Relaxed surfaces of LiH2AsO4 (Pna21)

Miller indices refer to the conventional cell with roughly a = 6.4 Å, b = 7.7 Å, c = 7.3 Å. A slab's termination, or an adsorbate's site, needn't be the most stable one. Unless it was free, the lattice is the bulk crystal's, which may come from another functional.

A (110) slab (12 As, 24 H, 12 Li and 48 O atoms), relaxed in r2SCAN with the first 50 atoms held:
96
Lattice="7.3079 0 0 0 10.0211 0 0 0 30.1882" pbc="T T F"
As 2.437 6.721 11.536
O 3.636 7.87 11.493
Li 0.053 8.821 11.484
Li 3.707 3.662 11.663
H 6.942 4.356 11.955
H 3.288 9.235 12.112
O 1.008 7.264 12.166
O 2.998 0.176 12.282
O 2.998 5.322 12.394
O 6.652 4.699 12.869
O 6.652 9.845 12.982
O 4.662 2.757 13.097
H 6.942 0.786 13.151
H 3.288 5.665 13.308
Li 0.053 6.359 13.6
As 6.091 3.3 13.727
Li 3.707 1.2 13.779
O 7.29 2.151 13.77
O 5.899 7.59 14.12
H 4.967 7.234 14.338
H 1.313 2.087 14.503
O 3.636 6.526 14.536
As 6.091 9.259 14.514
O 2.245 1.938 14.893
O 4.662 9.978 14.933
O 5.899 3.995 15.295
O 1.008 5.975 15.256
H 4.967 3.846 15.685
As 2.437 6.695 15.674
O 7.29 9.428 15.652
H 1.313 8.72 15.85
O 2.245 8.363 16.068
O 3.636 3.782 16.418
Li 0.053 4.732 16.409
As 2.437 2.632 16.461
Li 3.707 9.594 16.588
H 6.942 0.267 16.88
H 3.288 5.147 17.037
O 1.008 3.176 17.091
O 2.998 6.109 17.207
O 2.998 1.234 17.319
O 6.652 0.611 17.794
O 6.652 5.757 17.907
O 4.662 8.689 18.022
H 6.942 6.718 18.076
H 3.288 1.577 18.233
Li 0.053 2.271 18.525
Li 3.707 7.133 18.704
O 7.29 8.084 18.695
As 6.091 9.233 18.652
H 7.291 8.567 7.203
O 6.614 8.827 7.839
O 6.679 3.884 8.017
H 6.964 4.825 8.172
O 4.649 6.813 8.19
O 0.055 6.357 8.738
As 6.069 7.391 8.732
Li 3.788 5.395 9.006
Li 6.884 0.226 9.202
O 5.791 1.677 9.334
O 3.499 0.432 9.534
H 4.308 1.019 9.523
As 6.067 3.294 9.512
H 1.331 6.221 9.553
O 4.766 4.172 10.049
O 2.231 6 9.977
O 5.892 8.25 10.245
O 0.992 0.01 10.382
H 0.883 3.056 10.715
O 0.012 3.609 10.677
H 4.985 8.064 10.665
As 2.384 0.819 10.777
O 2.245 2.458 11.012
O 5.899 3.475 19.176
As 6.038 5.114 19.411
O 3.666 2.324 19.511
H 4.537 2.876 19.473
H 1.331 7.89 19.523
O 4.646 5.923 19.806
O 2.238 7.703 19.944
O 1.112 1.761 20.14
O 5.885 9.954 20.211
H 4.985 9.733 20.636
As 2.413 2.639 20.676
H 0.654 4.913 20.665
O 7.153 5.501 20.654
O 2.137 4.255 20.854
Li 3.23 5.707 20.986
Li 0.134 0.538 21.182
As 2.415 8.562 21.456
O 3.709 9.597 21.45
H 3.31 1.107 22.016
O 0.995 9.141 21.998
O 3.025 2.049 22.172
O 2.96 7.126 22.349
H 3.637 7.387 22.985

A (110) slab (12 As, 24 H, 12 Li and 48 O atoms), relaxed in r2SCAN with the first 36 atoms held:
96
Lattice="7.3079 0 0 0 10.0211 0 0 0 28.36" pbc="T T F"
O 2.998 0.176 11.367
O 2.998 5.322 11.48
O 6.652 4.699 11.955
O 6.652 9.845 12.068
H 6.942 0.786 12.237
O 4.662 2.757 12.183
H 3.288 5.665 12.394
Li 0.053 6.359 12.686
As 6.091 3.3 12.813
Li 3.707 1.2 12.865
O 7.29 2.151 12.856
O 5.899 7.59 13.206
H 4.967 7.234 13.424
H 1.313 2.087 13.589
O 3.636 6.526 13.622
As 6.091 9.259 13.6
O 2.245 1.938 13.979
O 4.662 9.978 14.019
O 1.008 5.975 14.341
O 5.899 3.995 14.381
O 7.29 9.428 14.738
H 4.967 3.846 14.771
As 2.437 6.695 14.76
H 1.313 8.72 14.936
O 2.245 8.363 15.154
As 2.437 2.632 15.547
O 3.636 3.782 15.504
Li 0.053 4.732 15.495
Li 3.707 9.594 15.674
H 6.942 0.267 15.966
H 3.288 5.147 16.123
O 1.008 3.176 16.177
O 2.998 6.109 16.292
O 2.998 1.234 16.405
O 6.652 0.611 16.88
O 6.652 5.757 16.992
O 6.573 8.972 7.005
O 6.641 3.887 7.059
H 6.944 4.834 7.114
O 4.68 6.887 7.344
O 0.033 6.355 7.587
As 6.106 7.584 7.732
Li 7.175 0.361 7.942
Li 3.724 5.527 8.101
H 0.821 6.413 8.203
O 5.893 1.73 8.335
H 3.483 9.759 8.297
H 4.959 1.431 8.436
O 3.472 0.644 8.64
As 6.097 3.437 8.617
O 2.182 6.143 9.046
O 4.648 4.105 9.058
O 0.934 0.07 9.477
O 6.106 7.911 9.48
O 7.302 3.595 9.757
H 1.312 2.885 9.898
H 5.206 7.771 9.856
As 2.329 0.785 9.988
O 2.246 2.497 10.097
As 2.372 6.674 10.596
O 3.675 7.828 10.619
Li 0.073 8.782 10.63
Li 3.728 3.685 10.739
H 6.938 4.37 11.034
H 3.407 8.707 11.045
O 1.073 7.326 11.38
O 4.727 8.628 16.98
H 3.284 1.563 17.326
H 7.061 7.247 17.315
Li 0.074 2.247 17.621
Li 3.727 7.172 17.73
O 0.021 8.126 17.741
As 6.026 9.28 17.764
O 5.9 3.435 18.263
As 5.983 5.147 18.372
H 4.966 3.048 18.462
H 1.552 8.183 18.504
O 3.648 2.337 18.603
O 4.588 5.862 18.883
O 2.452 8.043 18.88
O 0.994 1.828 19.302
O 5.836 9.811 19.314
As 2.443 2.496 19.743
O 7.126 5.289 19.719
H 1.305 4.502 19.924
O 2.239 4.202 20.025
H 7.137 6.195 20.063
H 4.475 9.541 20.157
Li 0.07 0.406 20.259
Li 3.521 5.572 20.417
As 2.452 8.369 20.628
O 3.687 9.599 20.773
O 1.026 9.067 21.016
H 3.29 1.099 21.246
O 2.987 2.045 21.301
O 2.919 6.982 21.355

A (111) slab (12 As, 24 H, 12 Li and 48 O atoms), relaxed in r2SCAN with the first 35 atoms held:
96
Lattice="9.7147 0 0 4.2173 9.0905 0 0 0 26.0679" pbc="T T F"
H 8.732 6.701 10.773
O 2.424 2.729 10.87
O 6.16 8.236 11.114
Li 6.93 2.615 11.398
O 8.648 3.534 11.366
O 5.575 4.057 11.505
Li 4.334 7.713 11.537
H 1.901 3.92 11.693
H 3.026 1.668 11.778
O 8.734 7.649 11.987
O 11.078 4.547 12.289
As 7.326 8.489 12.259
O 8.97 0.152 12.383
O 3.466 1.071 12.479
O 4.051 6.129 12.636
H 10.133 7.781 12.566
H 9.507 0.963 12.685
As 9.632 3.676 12.687
O 6.54 1.426 12.888
As 5.217 4.989 12.912
O 11.094 7.727 12.906
As 7.524 0.176 13.34
Li 11.94 5.978 13.292
O 10.03 2.225 13.393
O 6.625 5.602 13.547
Li 4.821 1.8 13.728
H 8.025 5.024 13.683
O 6.724 8.122 13.844
O 4.615 3.726 13.938
O 8.986 4.742 13.88
H 6.623 7.108 13.866
H 0.917 1.875 14.745
H 4.514 4.151 14.857
O 7.921 0.179 14.954
O 11.657 5.686 15.198
O 6.036 1.781 7.21
H 5.127 7.715 7.226
Li 11.064 5.271 7.447
O 3.116 5.908 7.36
O 9.772 6.605 7.397
O 8.694 1.423 7.638
Li 4.387 1.172 7.659
O 5.431 7.286 8.038
H 9.5 1.383 8.233
As 7.232 2.015 8.293
O 3.433 2.702 8.311
O 7.539 3.747 8.511
H 4.007 3.452 8.588
H 6.685 4.222 8.579
As 4.167 6.175 8.567
O 8.266 8.688 8.64
As 9.372 7.447 8.731
O 1.287 1.184 8.842
O 10.746 3.979 8.847
O 4.984 4.869 9.213
Li 6.417 8.636 9.192
As 1.946 2.651 9.255
Li 9.038 4.379 9.592
O 10.792 8.045 9.567
H 12.258 7.398 9.675
H 10.841 9.071 9.696
O 6.932 1.45 9.847
O 8.779 6.258 9.874
O 3.466 7.059 9.899
H 5.254 4.487 10.613
Li 2.768 0.14 15.341
O 4.479 0.986 15.522
Li 9.872 5.17 15.49
O 1.295 1.496 15.636
H 7.4 1.234 15.781
H 12.669 8.183 15.75
O 8.819 6.717 16.018
O 4.522 5.085 16.151
H 9.502 7.39 16.194
As 3.1 5.929 16.365
O 13.173 7.612 16.446
O 6.925 1.898 16.452
O 9.553 3.646 16.674
Li 7.687 3.613 16.838
H 5.898 5.365 16.798
O 6.53 8.059 16.794
As 5.418 1.176 16.862
As 10.713 2.522 16.993
Li 4.843 8.646 17.071
O 6.852 5.333 17.184
As 7.601 6.9 17.29
O 10.115 8.785 17.57
O 2.369 3.046 17.733
H 3.855 2.489 17.867
O 10.024 1.246 18.021
O 12.202 5.698 17.958
O 4.795 2.193 18.071
H 2.407 4.722 18.082
H 9.427 8.281 18.153
O 8.403 7.216 18.682
H 10.271 1.4 18.941

A (011) slab (8 As, 16 H, 8 Li and 32 O atoms), relaxed in r2SCAN with the first 28 atoms held:
64
Lattice="6.4008 0 0 0 10.6235 0 0 0 23.8994" pbc="T T F"
As 4.465 2.123 10.03
As 5.136 7.435 10.03
O 3.698 3.571 10.311
O 5.903 8.882 10.311
H 3.308 0.138 10.364
H 0.102 2.941 10.427
H 6.294 5.45 10.364
H 3.098 8.253 10.427
O 6.019 2.126 10.8
O 3.582 7.438 10.8
O 3.703 0.877 10.947
O 5.898 6.189 10.947
H 3.093 4.182 11.565
H 0.107 9.494 11.565
O 2.698 4.725 12.334
O 0.502 10.037 12.334
Li 0.116 1.348 12.515
Li 3.084 6.66 12.515
Li 3.317 0.954 12.888
Li 6.284 6.266 12.888
O 1.798 2.164 13.057
O 1.403 7.476 13.057
As 1.936 3.743 13.529
As 1.265 9.054 13.529
O 0.382 4.512 13.574
O 2.819 9.824 13.574
O 4.998 1.452 13.732
O 4.603 6.763 13.732
O 0.4 5.071 7.075
O 2.8 10.382 7.075
Li 2.985 1.565 7.379
Li 0.215 6.877 7.379
Li 6.371 1.293 7.793
O 1.386 2.514 7.799
Li 3.23 6.605 7.793
O 1.815 7.826 7.799
As 1.161 4.132 8.184
As 2.039 9.444 8.184
O 2.784 4.835 8.265
O 0.417 10.147 8.265
O 4.616 1.751 8.434
O 4.986 7.063 8.434
H 3.265 4.387 9.013
H 6.336 9.699 9.013
O 0.523 4.231 9.761
O 2.678 9.542 9.761
H 6.298 4.14 14.34
H 3.303 9.451 14.34
O 2.634 3.905 15.042
O 0.567 9.217 15.042
As 5.055 1.632 15.364
As 4.546 6.944 15.364
H 3.081 2.561 15.725
O 5.83 3.177 15.703
H 3.222 5.089 15.697
H 0.119 7.873 15.725
O 3.771 8.489 15.703
H 6.379 10.4 15.697
O 3.529 1.732 16.109
O 6.072 7.044 16.109
O 5.943 0.52 16.271
O 3.659 5.832 16.271
H 0.051 3.105 16.439
H 3.149 8.417 16.439

A (100) slab (8 As, 16 H, 8 Li and 32 O atoms), relaxed in r2SCAN:
64
Lattice="7.3079 0 0 0 7.7105 0 0 0 30.2667" pbc="T T F"
H 7.051 3.112 7.055
O 6.458 3.753 7.466
O 4.609 2.305 9.035
As 5.995 3.168 9.041
O 0.015 2.352 9.662
O 5.798 4.672 9.869
H 6.991 0.999 10.174
H 4.796 4.855 10.151
H 1.291 2.773 10.405
Li 3.696 1.708 10.504
O 3.519 5.317 10.575
Li 6.995 5.925 10.627
O 6.73 0.136 10.689
O 2.176 2.868 10.898
As 2.449 4.478 11.498
O 1.005 5.252 11.761
O 4.669 1.395 12.128
As 6.125 0.622 12.236
O 5.952 6.736 12.898
O 3.124 3.999 13.033
O 7.287 1.467 13.067
H 5.04 6.624 13.34
H 6.984 2.938 13.448
H 3.379 4.853 13.516
Li 0.139 5.512 13.46
H 1.354 1.085 13.65
Li 3.757 2.255 13.632
O 6.721 3.788 13.936
O 2.286 0.964 14.036
O 3.695 6.287 13.994
As 2.497 7.127 14.777
O 1.064 6.314 14.939
O 4.718 2.459 15.328
As 6.151 3.271 15.49
O 5.94 4.819 16.231
O 0.041 2.432 16.272
O 3.067 7.643 16.331
H 5.008 4.94 16.617
Li 0.103 6.111 16.634
H 7.033 0.997 16.75
Li 3.793 1.657 16.807
H 3.331 6.793 16.819
H 1.386 2.769 16.927
O 6.778 0.144 17.234
O 3.633 5.322 17.2
O 2.298 2.881 17.369
As 2.471 4.478 18.03
O 1.015 5.25 18.139
O 4.659 1.397 18.505
As 6.103 0.623 18.769
O 5.83 6.724 19.369
Li 3.341 2.07 19.64
O 3.076 3.991 19.578
O 7.173 1.461 19.691
Li 0.042 5.563 19.763
H 4.945 6.629 19.862
H 1.142 1 20.116
H 3.337 4.855 20.093
O 2.144 0.817 20.398
O 3.669 6.207 20.604
O 0.955 6.16 21.232
As 2.341 7.023 21.225
O 2.804 7.608 22.801
H 3.397 6.968 23.212
